Relaxed structures from a DFT study of these cases:
- Al on Ga's site with added F near the interface of amorphous SiO2 on amorphous InGaZnO4 (model 2)
- Al on Ga's site near the interface of amorphous SiO2 on amorphous InGaZnO4 (model 2)

They can include metastable forms and reference structures, such as a clean host or a free molecule. Learned potentials proposed many of the starting structures, and made any amorphous part.

A periodic cell (AlFGa19In20O150Si35Zn20, charge +3), relaxed in HSE06:
246
Lattice="11 0 0 0 11 0 0 0 26.7144" pbc="T T T"
O 3.658 9.016 0.112
Zn 8.94 0.903 0.18
O 6.952 1.244 0.151
Zn 10.568 3.277 0.453
O 7.25 3.768 0.501
O 6.791 6.785 0.63
O 6.919 9.304 0.876
O 9.998 7.555 1.013
O 9.847 10.391 1.005
Zn 5.916 10.915 0.97
Ga 2.698 10.425 1.093
Zn 2.828 7.575 1.252
Zn 2.293 2.682 1.486
Zn 0.191 6.086 1.46
O 9.44 2.19 1.685
O 4.066 6.21 1.719
O 1.493 9.122 1.729
O 0.816 4.084 1.784
O 1.827 0.859 2.005
O 9.08 5.216 1.987
In 8.751 8.843 1.976
O 4.388 10.768 2.006
Zn 10.822 0.732 2.122
In 7.972 3.404 2.549
In 5.871 6.594 2.494
O 1.44 6.714 2.894
O 3.232 3.38 2.96
O 7.945 10.933 3.186
In 2.972 5.377 3.305
O 7.557 7.665 3.295
O 6.517 2.283 3.557
O 6.905 5.13 3.642
Ga 1.49 8.481 3.576
O 3.379 8.675 3.624
O 9.094 10.255 3.635
In 0.23 3.651 3.725
Ga 8.722 5.955 3.695
Ga 4.531 10.111 3.756
Zn 4.63 2.534 3.876
Zn 1.969 0.729 4.032
O 0.237 1.632 3.983
O 6.861 10.546 4.066
O 9.311 4.03 4.357
O 4.557 6.333 4.416
O 3.89 0.688 4.522
O 9.988 6.896 4.549
O 0.903 10.02 4.518
Zn 10.21 0.308 5.039
Ga 7.014 1.25 4.951
Zn 7.006 8.501 4.985
O 1.58 4.687 5.064
Ga 5.85 5.187 5.269
O 5.162 9.192 5.334
Ga 3.755 7.824 5.369
O 4.559 3.786 5.47
O 1.777 7.842 5.503
O 8.666 1.38 5.738
In 0.288 6.368 6.029
O 6.692 6.848 6.137
F 8.532 9.217 6.134
Ga 2.828 3.782 6.179
O 2.423 1.974 6.394
In 9.142 3.401 6.436
O 7.114 4.322 6.39
Ga 1.145 9.546 6.41
O 6.096 1.214 6.534
In 4.072 0.569 6.643
O 0.103 0.124 6.786
O 4.037 7.019 7.024
O 9.598 5.385 7.077
O 2.807 9.952 7.154
Ga 7.852 5.954 7.298
Ga 0.89 1.617 7.471
Zn 6.244 2.993 7.516
O 10.952 3.183 7.477
Zn 8.063 0.701 7.573
Zn 5.719 7.735 7.611
O 10.91 8.544 7.559
Al 9.167 8.882 7.714
O 3.016 4.301 7.906
O 1.223 6.224 7.917
O 8.106 2.517 8.221
Ga 3.045 6.178 8.316
O 8.316 7.518 8.346
O 8.562 10.241 8.613
O 4.32 0.774 8.7
Zn 0.058 4.773 8.71
Zn 3.244 2.683 8.983
O 7.087 5.475 8.977
O 5.504 8.957 8.971
O 1.61 1.497 9.139
In 3.562 9.781 9.143
O 5.392 3.207 9.168
Ga 0.594 7.749 9.228
O 2.483 7.872 9.546
O 4.229 6.023 9.777
O 10.477 6.384 9.776
Ga 8.639 6.129 9.89
Ga 8.525 2.701 10.014
Ga 5.639 4.835 9.969
O 9.903 1.492 10.162
Zn 9.637 10.587 10.215
In 5.187 1.475 10.533
O 9.073 4.359 10.548
O 0.015 9.167 10.483
Ga 0.611 2.019 10.58
In 6.76 8.915 10.583
O 0.913 3.847 10.839
O 3.578 2.728 10.917
O 3.277 10.544 11.027
O 7.23 2.074 11.187
Ga 3.64 7.142 11.21
O 7.95 7.199 11.22
O 5.84 10.696 11.402
O 8.436 9.815 11.601
Ga 2.577 3.968 11.729
O 5.956 4.854 11.761
In 1.429 10.079 11.786
O 5.291 7.941 11.892
Zn 10.42 4.737 11.969
O 0.828 1.104 12.141
O 2.973 5.711 12.242
In 9.592 8.166 12.369
O 2.678 8.293 12.351
O 10.736 6.49 12.625
In 7.347 0.388 12.666
Zn 6.917 3.451 12.693
In 4.249 9.753 12.816
In 6.725 6.441 12.869
Zn 1.379 7.117 13.263
O 0.274 9.105 13.422
O 2.461 3.511 13.489
O 6.079 1.984 13.58
O 10.283 3.515 13.634
O 8.027 4.779 13.629
O 2.399 10.54 13.822
O 8.908 0.662 13.869
In 0.87 2.146 13.942
O 8.137 7.651 13.885
O 5.591 10.6 14.16
In 3.412 5.137 14.314
O 5.233 6.284 14.42
Si 9.134 4.115 14.641
Si 1.118 9.933 14.575
Si 5.532 1.094 14.831
O 0.124 0.144 15.032
O 2.123 6.592 15.08
Si 9.48 10.996 15.19
O 4.059 1.571 15.265
Si 8.145 8.134 15.439
O 8.994 9.487 15.399
O 8.294 3.015 15.469
O 4.001 8.289 15.636
Si 5.264 7.28 15.74
O 1.571 2.512 15.775
O 9.848 5.043 15.77
O 6.572 8.185 15.837
O 1.443 9.008 15.84
O 6.532 1.199 16.1
Si 2.502 7.824 16.095
Si 3.091 2.468 16.183
O 3.811 4.036 16.179
O 9.119 0.775 16.538
Si 7.941 1.866 16.543
O 8.832 7.231 16.552
O 5.038 6.255 16.965
Si 9.407 5.843 17.115
Si 4.638 4.768 17.444
O 2.538 7.49 17.65
O 3.154 1.992 17.702
O 5.941 3.924 17.758
O 8.261 5.067 17.933
O 7.953 2.426 18.044
O 10.592 6.169 18.154
O 0.763 0.785 18.413
Si 7.381 3.851 18.501
O 3.698 4.806 18.723
Si 2.019 1.772 18.82
Si 2.583 7.899 19.218
O 9.894 9.764 19.218
O 1.393 3.177 19.3
O 2.983 9.441 19.44
Si 10.866 0.042 19.552
Si 10.867 6.53 19.717
O 1.148 7.497 19.811
O 2.902 1.066 19.981
O 3.669 7.038 20.026
O 7.295 3.889 20.093
Si 3.795 5.452 20.213
O 9.918 1.114 20.337
O 9.69 7.41 20.403
O 0.095 5.131 20.514
Si 9.3 8.97 20.542
Si 2.56 10.584 20.511
O 0.964 10.508 20.631
Si 1.239 3.995 20.68
O 5.208 5.235 20.895
O 7.708 9.019 20.889
O 2.617 4.76 21.063
Si 6.505 4.443 21.377
Si 9.379 0.552 21.76
O 0.968 2.884 21.827
O 9.811 9.945 21.794
O 7.76 0.492 21.874
O 3.21 10.428 21.955
O 7.437 5.458 22.182
Si 7.261 9.951 22.161
O 6.001 3.193 22.262
O 5.676 9.767 22.276
O 10.024 1.455 22.933
Si 4.441 10.527 22.955
Si 0.445 2.19 23.165
O 4.95 1.007 23.329
O 8.939 7.348 23.328
O 9.698 4.933 23.387
Si 8.345 5.841 23.442
Si 5.405 2.519 23.564
O 7.875 9.655 23.651
O 1.384 1.115 23.972
O 4.046 3.253 24.129
O 0.44 3.337 24.305
O 1.043 5.871 24.316
Si 8.945 8.631 24.302
O 3.934 9.845 24.329
Si 10.836 4.805 24.484
O 6.521 2.664 24.75
O 7.586 5.579 24.819
O 3.267 7.282 24.821
O 10.367 9.179 24.778
Si 4.075 8.6 25.313
Si 2.19 6.224 25.39
O 5.647 8.244 25.386
Si 1.258 1.13 25.586
Si 3.545 3.382 25.638
O 8.246 8.138 25.718
O 2.915 4.839 25.898
O 10.277 4.847 26.043
O 10.828 1.576 26.22
O 2.391 2.286 26.166
O 1.668 10.699 26.221
Si 6.381 2.709 26.353
Si 6.822 8.139 26.441
In 0.164 8.978 26.635
O 4.778 2.972 26.652
In 8.371 5.577 26.679
O 1.458 6.932 26.662

A periodic cell (Ga20In20O150Si35Zn20), relaxed in r2SCAN:
245
Lattice="11 0 0 0 11 0 0 0 26.7144" pbc="T T T"
In 0.093 9.029 0.026
In 8.452 5.832 0.089
O 3.571 9.084 0.148
O 7.025 1.457 0.165
Zn 9.047 1.107 0.252
O 7.272 3.975 0.51
Zn 10.711 3.523 0.567
O 6.751 6.953 0.734
O 6.854 9.512 0.925
O 9.835 10.5 1.032
Zn 5.963 0.211 1.068
O 9.801 7.698 1.143
Ga 2.625 10.545 1.13
Zn 2.721 7.597 1.252
O 9.541 2.424 1.723
Zn 2.336 2.631 1.68
O 4.007 6.259 1.672
O 1.489 9.215 1.817
O 4.309 0.02 1.874
O 0.984 4.133 1.976
O 1.705 0.897 2.141
O 9.092 5.306 2.086
In 8.589 9.106 2.163
Zn 10.78 6.496 2.28
Zn 10.676 0.803 2.356
In 7.896 3.441 2.554
In 5.75 6.714 2.596
O 1.531 6.881 2.92
O 3.491 3.368 2.957
In 2.875 5.302 3.197
O 8.684 0.31 3.252
O 6.543 2.094 3.397
O 7.519 7.663 3.434
O 6.765 5.092 3.622
Ga 1.682 8.646 3.646
Ga 4.644 10.259 3.567
O 3.598 8.759 3.681
In 0.062 3.673 3.777
Ga 8.496 5.975 3.809
Zn 4.758 2.459 4.022
O 9.189 10.06 3.97
O 6.429 10.214 3.96
O 0.184 1.676 4.165
Zn 1.974 0.888 4.275
O 10.107 6.705 4.309
O 9.133 4.018 4.398
O 4.461 6.289 4.396
O 3.904 0.663 4.533
Ga 7.238 0.821 4.555
O 1.036 10.098 4.65
O 1.552 4.666 5.041
Zn 10.241 0.264 5.188
Zn 7.252 8.764 5.187
Ga 5.745 5.186 5.321
Ga 3.758 7.755 5.448
O 1.83 7.834 5.498
O 4.559 3.692 5.606
O 8.643 1.261 5.755
In 0.258 6.413 6.01
O 5.012 9.083 5.985
Ga 2.753 3.664 6.141
O 6.699 6.761 6.059
O 6.168 1.052 6.292
O 2.309 1.857 6.268
In 9.023 3.279 6.441
O 7.048 4.258 6.392
In 4.301 0.083 6.55
Ga 1.072 9.507 6.489
O 0.005 0.032 6.974
O 9.547 5.355 7.016
O 4.083 6.67 6.985
Zn 6.078 2.811 7.27
Ga 7.756 5.866 7.311
Ga 8.803 8.814 7.287
O 2.658 9.915 7.301
Zn 5.651 7.811 7.413
O 10.795 8.363 7.398
Zn 7.817 0.556 7.455
Ga 0.881 1.555 7.463
O 10.86 3.09 7.508
O 2.825 4.12 7.911
O 1.222 6.183 7.881
O 8.002 2.378 8.183
Ga 3.039 5.985 8.297
O 8.18 7.435 8.416
O 4.406 0.614 8.606
Zn 0.014 4.723 8.561
O 8.277 10.117 8.645
Zn 3.296 2.51 8.899
O 5.36 3.079 9.02
O 7.132 5.262 9.009
O 5.378 8.691 9.031
O 1.64 1.407 9.129
Ga 0.557 7.661 9.115
In 3.537 9.674 9.165
O 2.483 7.742 9.555
O 4.155 5.78 9.798
O 10.488 6.267 9.75
Ga 8.536 2.609 9.912
Ga 5.629 4.664 9.913
Ga 8.649 6.005 9.866
Zn 9.683 10.48 9.97
O 9.918 1.394 10.097
In 6.972 8.873 10.28
In 5.249 1.351 10.422
O 0.065 9.108 10.359
Ga 0.612 1.955 10.536
O 9.087 4.236 10.575
O 3.653 2.631 10.868
O 0.955 3.752 10.896
O 3.323 10.544 11.024
O 7.254 2.004 11.137
Ga 3.664 7.069 11.123
O 8.008 7.123 11.19
O 5.93 10.566 11.303
O 8.553 9.762 11.52
Ga 2.662 3.883 11.67
O 5.947 4.752 11.728
In 1.454 10.018 11.72
O 5.313 7.839 11.832
Zn 10.471 4.673 11.913
O 0.821 1.029 12.107
O 2.954 5.659 12.224
In 9.634 8.098 12.299
O 2.705 8.242 12.306
In 7.427 0.304 12.553
Zn 6.989 3.389 12.618
O 10.76 6.408 12.642
In 4.345 9.66 12.714
In 6.728 6.409 12.762
Zn 1.446 7.015 13.163
O 2.589 3.401 13.45
O 0.287 9.072 13.361
O 6.157 1.933 13.55
O 10.335 3.471 13.648
O 8.058 4.737 13.6
O 8.165 7.607 13.85
O 2.437 10.496 13.793
O 8.907 0.643 13.866
In 0.937 2.089 13.88
O 5.642 10.536 14.112
In 3.48 5.079 14.241
O 5.283 6.239 14.386
Si 1.145 9.885 14.511
Si 9.167 4.089 14.617
Si 5.599 1.032 14.775
O 0.154 0.095 15.007
O 2.163 6.51 15.06
Si 9.511 10.967 15.166
O 4.126 1.501 15.257
Si 8.158 8.106 15.39
O 9.019 9.457 15.401
O 8.317 3.018 15.491
O 4.021 8.246 15.595
O 1.624 2.47 15.736
Si 5.297 7.25 15.687
O 9.868 5.029 15.765
O 6.583 8.187 15.792
O 1.443 8.939 15.78
Si 2.519 7.772 16.04
O 6.58 1.143 16.076
Si 3.149 2.424 16.135
O 3.89 3.989 16.141
O 9.172 0.762 16.523
Si 7.974 1.837 16.529
O 8.794 7.198 16.543
O 5.102 6.229 16.932
Si 9.406 5.825 17.102
Si 4.668 4.75 17.413
O 2.562 7.502 17.619
O 3.18 1.991 17.678
O 5.942 3.906 17.847
O 8.289 5.021 17.946
O 7.951 2.382 18.049
O 10.574 6.199 18.159
O 0.768 0.804 18.398
Si 7.409 3.813 18.539
O 3.664 4.841 18.649
Si 2.032 1.796 18.789
Si 2.595 7.93 19.18
O 9.881 9.798 19.248
O 1.407 3.206 19.267
O 3.012 9.47 19.428
Si 10.877 0.069 19.552
Si 10.874 6.571 19.716
O 1.149 7.555 19.774
O 2.906 1.098 19.965
O 3.67 7.061 19.997
O 7.37 3.868 20.146
Si 3.823 5.47 20.144
O 9.961 1.162 20.347
O 9.707 7.45 20.438
O 0.146 5.173 20.509
Si 2.581 10.613 20.507
Si 9.31 9.014 20.599
O 0.984 10.511 20.611
Si 1.279 4.015 20.663
O 5.281 5.271 20.738
O 2.678 4.76 21.027
O 7.719 9.078 20.96
Si 6.513 4.473 21.382
Si 9.419 0.618 21.785
O 1.013 2.893 21.797
O 9.846 10.006 21.827
O 7.795 0.574 21.872
O 3.221 10.483 21.955
Si 7.267 10.05 22.213
O 5.886 3.272 22.256
O 7.378 5.493 22.256
O 5.678 9.899 22.316
O 10.064 1.536 22.942
Si 4.419 10.626 23.006
Si 0.487 2.282 23.189
O 4.887 1.124 23.37
O 9.673 5.047 23.386
O 8.835 7.454 23.357
Si 8.301 5.921 23.514
Si 5.333 2.645 23.615
O 7.882 9.79 23.7
O 1.416 1.232 24.026
O 3.984 3.386 24.185
O 0.486 3.493 24.243
O 1.007 6.02 24.279
Si 8.904 8.717 24.372
O 3.896 9.938 24.36
Si 10.822 4.929 24.491
O 6.492 2.818 24.747
O 3.279 7.369 24.805
O 10.348 9.214 24.825
O 7.607 5.676 24.922
Si 2.121 6.392 25.393
O 5.622 8.387 25.442
Si 4.036 8.696 25.371
Si 1.249 1.269 25.655
Si 3.504 3.539 25.719
O 8.186 8.255 25.778
O 2.81 4.981 25.926
O 10.274 4.949 26.035
O 10.819 1.801 26.201
O 2.403 2.392 26.246
O 1.608 10.822 26.27
Si 6.409 2.915 26.368
Si 6.77 8.299 26.541
O 1.373 7.178 26.59
O 4.798 3.171 26.668
